Crystal record: Fr2Li3I2Br3 (C2/m)

Fr2Li3I2Br3 was built from Fr2Li3I5 (C2/m; itself a constructed crystal) by replacing 60% of the I by Br in an ordered pattern.

Method
r2SCAN: meta-GGA DFT (our DFT code), gave the structure
HSE06: hybrid DFT (VASP), at the r2SCAN geometry
PBEsol: plane-wave DFT (our DFT code), relaxed for itself

Computing times, on virtual CPUs of a shared AMD EPYC server
Method | k-points | One run
r2SCAN (our DFT code) | 6×6×6 | 88 s on 2 CPUs
PBEsol (our DFT code) | 6×6×6 | 2 min on 1 CPU
r2SCAN+D3(BJ)-ATM (our DFT code) | 6×6×6 | 89 s on 1 CPU
HSE06 (VASP) | 3×3×3 | not given
DD-RSH-CAM (VASP) | 3×3×3 | not given
One run is the wall time to compute the 10-atom cell from scratch, at fixed geometry with those k-points, plus any analysis of its bands, orbitals and charges, which differs between methods. One run of DD-RSH-CAM (VASP) leaves out the run for its permittivity.

Spin-orbit coupling is left out of the properties listed below, though the crystal holds I. The formation energy's elemental references include the Br2 molecule and the I2 molecule.

Structure
The crystal is monoclinic (C2/m). Its primitive cell in POSCAR format:
Fr2Li3I2Br3
1.0
0 -4.6546 0
-8.2192 2.3273 -0.016
-3.6569 2.3273 -9.3374
Li Br I Fr
3 3 2 2
Direct
0 0 0
0.5422 0.7894 0.295
0.4578 0.2106 0.705
0.5 0.5 0.5
0.5951 0.2532 0.9369
0.4049 0.7468 0.0631
0.8644 0.0343 0.6944
0.1356 0.9657 0.3056
0.8191 0.373 0.2652
0.1809 0.627 0.7348

Properties
Property | r2SCAN | HSE06 | PBEsol
Band gap (eV) | 4.60 | 5.00 | 3.87
Formation energy (eV/atom) | −1.808 | n/a | −1.625
Volume per atom (Å³) | 35.70 | n/a | 33.79
Harmonic-mean electron mass (m_e) | 0.333 | n/a | n/a
Harmonic-mean hole mass (m_e) | 1.22 | n/a | n/a

In r2SCAN the gap is direct; the valence edge is mainly I p and Br p. The hybrid DD-RSH-CAM in the program VASP disagrees on the band gap, giving 6.69 eV.

Stability
At 0 K, r2SCAN finds it unstable, with imaginary vibration at the zone centre (down to 117i cm⁻¹).